Relaxed structures from a DFT study of Mg on Zn's site next to a vacancy of Zn in InGaZnO4 (P2/m); Ga and Zn ordered in rows

They can include metastable forms, forms that only their symmetry keeps from distorting, and reference structures, such as a clean host or a free molecule. Many lattices were held, and may come from another functional. Learned potentials proposed many of the starting structures, and made any amorphous part.

A supercell with the defect (24 Ga, 24 In, 1 Mg, 96 O and 22 Zn atoms, charge -2), relaxed in r2SCAN:
167
Lattice="-6.6269 -7.6318 8.5523 -6.6422 7.5823 -8.6074 -3.3892 -9.5682 -8.6349" pbc="T T T"
Mg -10.063 -2.004 -17.118
O -9.847 -1.883 -15.057
Ga -8.361 -2.907 -14.741
O -13.355 -5.809 -12.842
O -6.71 -5.782 -12.797
O -8.331 -2.927 -12.799
O -9.992 -0.053 -12.804
O -9.984 -5.777 -12.708
O -11.638 -2.911 -12.661
O -8.311 2.806 -12.671
In -11.679 -4.802 -11.765
In -8.36 -4.824 -11.673
In -10.027 -1.984 -11.725
In -6.693 -1.963 -11.666
In -8.339 0.887 -11.669
O -11.703 -6.721 -10.706
O -8.377 -1.037 -10.666
O -6.709 -3.879 -10.649
O -8.377 -6.719 -10.548
O -9.987 -3.886 -10.537
Zn -11.683 -6.726 -8.73
Zn -5.044 -6.704 -8.671
Zn -6.691 -3.856 -8.672
Zn -8.35 -1 -8.689
Ga -13.356 -9.622 -8.648
Ga -8.36 -6.738 -8.6
Ga -10.017 -3.877 -8.617
Ga -5.025 -0.996 -8.586
Ga -6.674 1.866 -8.583
Ga -6.721 -9.615 -8.504
O -13.382 -7.726 -8.445
O -6.742 -7.679 -8.449
O -8.396 -4.844 -8.389
O -10.055 -1.99 -8.39
O -6.683 3.734 -8.439
O -9.983 -7.651 -8.321
O -11.629 -4.797 -8.297
O -4.984 -4.761 -8.274
O -6.638 -1.916 -8.288
O -8.283 0.931 -8.293
O -13.357 -9.636 -6.51
O -6.837 -9.56 -6.541
O -15.016 -6.749 -6.504
O -8.381 -6.749 -6.464
O -10.034 -3.885 -6.452
O -8.352 4.586 -6.519
O -9.982 -9.559 -6.375
O -11.607 -6.701 -6.36
O -3.396 -3.842 -6.427
O -11.693 -1.035 -6.447
O -5.037 -1.011 -6.437
O -6.685 1.848 -6.448
O -4.957 -6.669 -6.338
O -13.255 -3.831 -6.344
O -6.617 -3.812 -6.331
O -8.268 -0.956 -6.34
O -9.938 1.874 -6.345
O -4.92 4.772 -6.317
Ga -8.341 -10.526 -6.172
Ga -9.988 -7.677 -6.173
Ga -11.644 -4.814 -6.168
Zn -11.67 -10.551 -6.101
Zn -13.323 -7.699 -6.126
Zn -6.646 -7.714 -6.081
Ga -3.348 -7.664 -6.135
Zn -8.326 -4.817 -6.093
Ga -4.997 -4.789 -6.138
Zn -9.981 -1.944 -6.075
Ga -6.652 -1.926 -6.139
Ga -8.303 0.938 -6.149
Zn -6.663 3.827 -6.051
Zn -3.338 -1.919 -5.991
Zn -4.994 0.93 -6.036
O -8.371 -10.535 -4.228
O -9.995 -7.679 -4.226
O -11.65 -4.823 -4.225
O -5.001 -4.791 -4.198
O -13.309 -1.946 -4.178
O -6.657 -1.928 -4.201
O -8.305 0.929 -4.209
O -9.998 -13.4 -4.109
O -11.642 -10.53 -4.116
O -13.291 -7.685 -4.135
O -6.654 -7.628 -4.1
O -8.305 -4.796 -4.106
O -9.961 -1.927 -4.093
O -11.61 0.915 -4.074
O -4.971 0.945 -4.064
O -3.297 -1.897 -4.018
In -6.654 -9.584 -3.153
In -11.669 -12.449 -3.119
In -8.353 -12.435 -3.11
In -9.991 -9.584 -3.097
In -11.649 -6.73 -3.116
In -8.324 -6.721 -3.091
In -5.01 -6.703 -3.076
In -13.305 -3.871 -3.074
In -9.979 -3.86 -3.106
In -6.664 -3.847 -3.093
In -8.312 -0.983 -3.086
In -9.955 1.877 -3.079
In -6.644 1.891 -3.065
In -3.337 -3.832 -3.03
In -11.636 -0.995 -3.039
In -4.989 -0.967 -3.025
In -3.329 1.882 -3.011
In -1.678 -0.967 -2.861
O -11.703 -14.343 -2.103
O -6.731 -11.495 -2.082
O -8.334 -8.645 -2.096
O -10.002 -5.783 -2.091
O -3.372 -5.765 -2.051
O -11.634 -2.939 -2.089
O -5.044 -2.906 -2.07
O -6.688 -0.025 -2.061
O -8.338 -14.323 -1.973
O -10.01 -11.487 -1.972
O -11.651 -8.632 -1.979
O -13.294 -5.805 -1.983
O -6.669 -5.747 -1.955
O -8.318 -2.901 -1.964
O -9.937 -0.024 -1.961
O -5.016 -8.577 -1.936
O -1.681 -2.932 -1.898
O -3.38 0.012 -1.893
Zn -6.686 -11.454 -0.119
Zn -8.318 -8.62 -0.109
Zn -9.973 -5.773 -0.102
Zn -3.359 -5.736 -0.064
Zn -11.616 -2.913 -0.096
Zn -5.02 -2.893 -0.084
Zn -6.65 -0.024 -0.072
Ga -8.367 -14.33 -0.027
Ga -10.004 -11.473 -0.03
Ga -5.032 -8.604 -0.012
Ga -6.683 -5.765 -0.011
Ga -8.324 -2.907 -0.02
O -1.728 -0.997 0.018
Ga -1.704 -2.861 0.129
O -9.97 -15.238 0.2
O -8.391 -12.438 0.176
O -10.035 -9.591 0.152
O -11.682 -6.749 0.164
O -5.07 -6.724 0.208
O -6.724 -3.887 0.193
O -11.549 -0.991 0.217
O -8.351 -1.03 0.174
O -6.627 -9.535 0.303
O -8.28 -6.693 0.279
O -9.915 -3.846 0.292
O -3.344 -3.816 0.267
O -4.985 -0.98 0.264
O -8.264 -8.573 2.242
O -6.705 -5.775 2.156
O -8.337 -2.916 2.152
O -9.9 -5.729 2.255
O -4.943 -2.85 2.274
Ga -9.945 -3.838 2.447
Zn -8.32 -12.406 2.511
Ga -6.652 -9.535 2.491
Ga -8.295 -6.702 2.5
Zn -6.635 -3.839 2.544
Ga -3.307 -3.799 2.459
Zn -4.994 -6.684 2.556
O -8.294 -6.714 4.435
In -6.631 -5.743 5.581
O -6.623 -7.631 6.616
